Relaxed surfaces of TeP2Ca4 (I-42d)

Miller indices refer to the conventional cell with roughly a = 9.0 Å, c = 8.9 Å. A slab's termination, or an adsorbate's site, needn't be the most stable one. Unless it was free, the lattice is the bulk crystal's, which may come from another functional.

A (100) slab (24 Ca, 12 P and 6 Te atoms), relaxed in r2SCAN+rVV10 with the first 16 atoms held:
42
Lattice="8.8836 0 0 0 8.9594 0 0 0 28.459" pbc="T T F"
Ca 7.282 6.023 11.99
Ca 3.822 7.416 11.99
Te 6.663 0 12.641
Te 4.442 4.48 12.641
Ca 3.822 1.544 13.292
Ca 7.282 2.936 13.292
P 1.11 2.24 13.787
Ca 1.601 5.131 14.184
Ca 0.62 8.308 14.184
P 7.773 5.626 14.88
P 3.331 7.813 14.88
Ca 5.061 5.131 15.577
Ca 6.043 8.308 15.577
P 5.552 2.24 15.974
Ca 2.841 1.544 16.469
Ca 8.264 2.936 16.469
Te 2.336 4.837 7.841
Te 8.773 8.605 7.838
Ca 1.108 2.243 8.205
Ca 8.283 5.829 8.877
Ca 2.828 7.617 8.872
Ca 6.139 0.479 9.589
Ca 4.967 4.01 9.588
P 5.554 6.723 9.65
P 3.258 1.32 10.195
P 7.849 3.162 10.191
Ca 0.562 0.579 11.065
Ca 1.661 3.9 11.067
P 1.113 6.72 11.5
Te 2.218 4.42 17.1
Te 8.872 8.902 17.087
Ca 2.724 7.287 17.629
Ca 8.154 6.063 18.276
P 5.439 6.903 18.391
Ca 6.068 0.87 18.56
Ca 5.1 3.958 18.848
P 7.813 3.091 19.374
P 3.406 1.573 19.596
Ca 0.736 0.629 19.927
Ca 1.493 4.043 20.053
P 1.401 6.847 20.233
Ca 3.874 7.9 20.647

A (100) slab (24 Ca, 12 P and 6 Te atoms), relaxed in r2SCAN+rVV10:
42
Lattice="8.8836 0 0 0 8.9594 0 0 0 28.459" pbc="T T F"
Te 2.374 4.741 7.27
Ca 8.449 5.581 8.285
Ca 3.167 7.493 8.27
Ca 5.072 4.143 8.903
P 5.89 6.842 8.874
Ca 6.038 0.675 9.23
P 7.742 3.121 9.65
P 3.337 1.105 9.742
Ca 1.726 3.746 10.205
Ca 0.636 0.663 10.453
P 1.139 6.722 10.732
Ca 7.301 6.103 11.355
Ca 3.868 7.405 11.433
Te 4.475 4.464 11.96
Te 6.688 0.03 12.108
Ca 3.839 1.555 12.636
Ca 7.318 2.962 12.605
P 1.133 2.223 13.072
Ca 1.604 5.058 13.484
Ca 0.638 8.288 13.499
P 7.773 5.601 14.23
P 3.331 7.785 14.23
Ca 5.058 5.058 14.975
Ca 6.025 8.288 14.96
P 5.529 2.223 15.387
Ca 2.823 1.555 15.823
Ca 8.228 2.962 15.854
Te 8.858 0.03 16.351
Te 2.187 4.464 16.499
Ca 2.794 7.405 17.026
Ca 8.245 6.103 17.104
P 5.524 6.722 17.727
Ca 6.027 0.663 18.006
Ca 4.936 3.746 18.254
P 3.326 1.105 18.717
P 7.805 3.121 18.809
Ca 0.625 0.675 19.229
Ca 1.591 4.143 19.556
P 0.773 6.842 19.585
Ca 7.097 5.581 20.174
Ca 3.496 7.493 20.189
Te 4.289 4.741 21.189

A (100) slab (24 Ca, 12 P and 6 Te atoms), relaxed in r2SCAN+rVV10 with the first 17 atoms held:
42
Lattice="8.8836 0 0 0 8.9594 0 0 0 28.062" pbc="T T F"
Ca 5.061 5.131 11.593
Ca 6.043 8.308 11.593
P 5.552 2.24 11.99
Ca 2.841 1.544 12.485
Ca 8.264 2.936 12.485
Te 0 0 13.136
Te 2.221 4.48 13.136
Ca 8.264 6.023 13.787
Ca 2.841 7.416 13.787
P 5.552 6.72 14.283
Ca 6.043 0.651 14.68
Ca 5.061 3.829 14.68
P 3.331 1.147 15.376
P 7.773 3.333 15.376
Ca 0.62 0.651 16.072
Ca 1.601 3.829 16.072
P 1.11 6.72 16.469
P 1.11 6.72 7.856
Ca 7.384 6.237 8.223
Ca 3.721 7.202 8.223
Te 6.305 0.104 8.361
Te 4.799 4.376 8.361
Ca 3.797 1.663 9.445
Ca 7.308 2.817 9.445
Ca 1.566 5.017 10.04
Ca 0.655 8.422 10.04
P 1.11 2.24 10.145
P 7.76 5.624 10.999
P 3.345 7.815 10.999
Ca 7.256 6.144 16.909
Ca 3.848 7.295 16.909
Te 6.6 0.159 17.687
Te 4.504 4.321 17.687
Ca 3.672 1.445 18.181
Ca 7.433 3.034 18.181
P 1.11 2.24 18.67
Ca 1.489 5.101 19.216
Ca 0.732 8.338 19.216
P 7.689 6.012 19.887
P 3.415 7.427 19.887
Ca 5.104 5.193 20.421
Ca 6.001 8.246 20.421

A (321) slab (40 Ca, 20 P and 10 Te atoms), relaxed in r2SCAN+rVV10 with the first 29 atoms held:
70
Lattice="7.7372 0 0 -2.7246 19.2567 0 0 0 28.3533" pbc="T T F"
Te 5.1 11.037 11.741
Ca 1.679 2.937 11.877
Ca 0.264 12.6 11.865
Ca 5.305 4.533 12.296
Te -1.406 18.949 12.339
Ca 0.36 6.998 12.48
P -1.358 14.82 12.959
P 2.458 17.925 13.514
Ca 6.623 1.119 13.553
Ca 4.133 13.227 13.664
P 3.864 2.636 13.849
P 5.148 7.418 13.821
Ca -0.916 9.715 13.913
Ca 2.952 9.694 13.852
Te 0 4.168 14.134
Ca 2.901 5.731 14.258
Ca 1.591 15.325 14.27
Te 1.231 12.08 14.732
Ca 5.217 16.92 14.689
Ca 2.997 0.129 14.873
P 1.279 7.951 15.352
P 5.095 11.056 15.908
Ca -1.201 13.507 15.946
Ca 6.77 6.358 16.057
P 0.048 0.549 16.214
Ca 5.59 2.825 16.245
P 3.777 15.024 16.242
Ca 1.721 2.846 16.306
Te -0.087 16.556 16.527
Ca 0.074 18.65 7.954
Ca 1.127 14.907 8.783
P 2.343 1.987 9.019
P 0.03 12.38 8.96
Te 2.614 17.833 9.108
Ca 4.26 4.028 9.216
P -1.28 16.561 9.156
Ca 0.53 4.329 9.266
Te 6.224 6.682 9.445
Ca 0.064 0.409 9.61
Ca -0.622 9.781 9.653
Ca 2.543 11.578 10
Ca 5.582 13.98 10.038
P 6.41 2.612 10.58
P 2.538 5.434 11.096
Ca 4.235 0.821 11.204
Ca 3.886 7.852 11.191
P 2.607 14.255 11.267
P 1.357 9.521 11.532
Ca 0.383 16.621 11.505
Ca 4.218 16.615 11.463
Ca 4.161 8.427 16.706
Ca 2.871 18.038 16.753
Ca 0.246 10.03 17.134
Te 3.685 5.239 17.18
Ca 2.975 12.435 17.189
P 3.943 1.018 17.561
P -0.269 4.086 18.234
Ca -1.026 18.853 18.238
Ca 1.211 6.685 18.362
P 6.456 8.132 18.447
P -0.039 12.902 18.528
Ca 1.992 15.099 18.718
Ca 5.532 14.98 18.782
Ca 6.416 1.419 18.899
Ca 5.398 11.015 19.06
Te 2.617 9.352 19.239
Ca 5.618 5.733 19.374
Te 4.165 17.672 19.732
P 3.759 13.226 19.842
Ca 1.575 11.874 20.479

A (211) slab (24 Ca, 12 P and 6 Te atoms), relaxed in r2SCAN+rVV10 with the first 16 atoms held:
42
Lattice="7.7372 0 0 -0.0873 12.6167 0 0 0 25.8686" pbc="T T F"
Ca 1.679 4.725 11.054
Ca 5.305 6.371 11.162
Ca 2.952 11.734 11.712
Ca 6.821 11.766 11.767
Te 1.319 1.626 12.123
P 5.148 9.493 12.112
Ca 2.901 7.92 12.861
Ca 6.623 3.258 13.044
P 3.864 4.804 13.047
Te 0 6.362 13.036
P 5.183 0.845 13.471
P 1.279 10.307 13.514
Ca 2.997 2.537 14.528
Ca 6.77 8.877 14.509
Ca 4.229 11.051 14.706
Ca 0.205 0.081 14.815
Ca 2.866 0.452 7.822
Te 6.195 7.711 8.006
Ca 0.523 5.481 8.228
Ca 4.29 5.229 8.266
P 2.373 3.19 8.453
Te 5.267 12.492 9.217
Ca 0.106 1.703 9.302
Ca 3.962 9.464 9.347
P 1.384 11.334 9.404
P 2.548 7.029 9.808
P 6.445 4.063 9.959
Ca 0.338 8.876 10.307
Ca 4.239 2.447 10.75
Ca 5.424 5.639 15.182
Ca 1.677 5.567 15.709
Te 3.648 8.046 15.904
P 0.05 3.094 15.995
Ca 5.48 1.327 16.535
Ca 1.204 9.747 16.597
P 6.444 11.12 16.565
P 4.029 3.888 17.032
P 7.431 7.154 17.082
Te 2.659 12.426 17.057
Ca 1.934 2.472 17.902
Ca 5.597 8.983 17.924
Ca 6.497 4.713 17.984

A (110) slab (32 Ca, 16 P and 8 Te atoms), relaxed in r2SCAN+rVV10 with the first 18 atoms held:
56
Lattice="7.7372 0 0 -2.4626 14.5478 0 0 0 27.6904" pbc="T T F"
Ca -0.829 5.6 12.229
Ca 1.808 12.874 12.229
Ca 3.04 5.6 12.293
Ca -2.06 12.874 12.293
P 2.598 0.465 13.072
P 5.235 7.739 13.072
Ca 0.351 2.202 13.214
Ca 2.989 9.476 13.214
Te 5.187 3.637 13.845
Te 0.087 10.911 13.845
Ca 5.547 0.42 14.476
Ca 0.447 7.694 14.476
P 1.314 4.99 14.618
P 3.951 12.264 14.618
Ca 4.073 6.325 15.397
Ca -1.027 13.599 15.397
Ca 2.755 2.688 15.461
Ca 5.392 9.962 15.461
Te 5.092 14.335 7.333
Ca -1.772 11.512 8.214
Ca 3.313 3.957 8.334
P -1.188 8.783 8.48
P 3.873 1.446 8.628
Ca 6.464 2.266 9.059
Ca 2.675 13.639 9.082
Ca -0.152 6.392 9.152
Ca 1.307 9.836 9.19
Ca 1.61 0.333 9.809
P 5.186 5.028 9.988
Ca 4.352 7.744 10.051
P 0.145 12.195 10.076
Te 1.167 3.716 10.464
Te 3.905 10.914 10.507
P 1.401 7.743 11.337
Ca 4.154 2.14 11.386
Ca -0.928 9.532 11.365
P 6.461 0.449 11.504
P 0.033 1.376 16.216
Ca 6.863 4.055 16.313
P 2.602 8.589 16.312
Ca 1.821 11.465 16.327
Te 3.918 0.096 17.224
Te 6.451 7.38 17.179
Ca 1.67 5.807 17.574
P -1.218 11.326 17.64
P 3.944 4.07 17.693
Ca 4.35 13.16 18.002
Ca 0.658 9.398 18.433
Ca 4.364 9.576 18.498
Ca 1.779 2.151 18.641
Ca 6.052 1.992 18.678
P 0.013 4.209 19.097
P 2.46 11.303 19.207
Ca 5.497 5.499 19.363
Ca 0.176 12.879 19.481
Te 0.272 0.134 20.397

A (112) slab (24 Ca, 12 P and 6 Te atoms), relaxed in r2SCAN+rVV10 with the first 14 atoms held:
42
Lattice="7.7372 0 0 0 12.6704 0 0 0 25.4445" pbc="T T F"
Ca 2.814 6.966 11.147
Ca 6.683 8.872 11.147
Ca 0.315 1.552 11.385
Ca 4.184 1.616 11.385
P 2.458 3.941 11.996
P 6.327 11.897 11.996
Ca 0.273 5.704 12.929
P 5.061 7.108 12.883
P 1.192 8.73 12.883
Ca 4.141 10.134 12.929
Te 2.463 0 13.349
Te 6.331 3.168 13.349
Ca 3.899 4.783 14.298
Ca 0.03 11.055 14.298
Ca 0.698 0.168 7.717
Ca 4.567 2.999 7.717
Ca 5.587 7.804 7.993
Ca 1.719 8.034 7.993
P 3.662 5.698 8.311
P 7.531 10.14 8.311
P 2.902 1.067 8.978
P 6.77 2.101 8.978
Ca 1.593 3.79 9.254
Ca 5.462 12.048 9.254
Te 7.633 6.3 9.643
Te 3.765 9.538 9.643
Ca 5.182 4.861 10.832
Ca 1.314 10.977 10.832
Ca 5.333 0.573 14.732
Ca 1.464 2.594 14.732
Ca 6.752 7.858 15.397
Ca 2.884 7.98 15.397
P 1.077 5.418 15.573
P 4.945 10.42 15.573
P 7.667 0.861 16.369
P 3.799 2.307 16.369
Ca 6.396 3.499 16.603
Ca 2.528 12.339 16.603
Te 4.936 6.237 17.222
Te 1.067 9.602 17.222
Ca 2.616 4.44 17.604
Ca 6.484 11.398 17.604
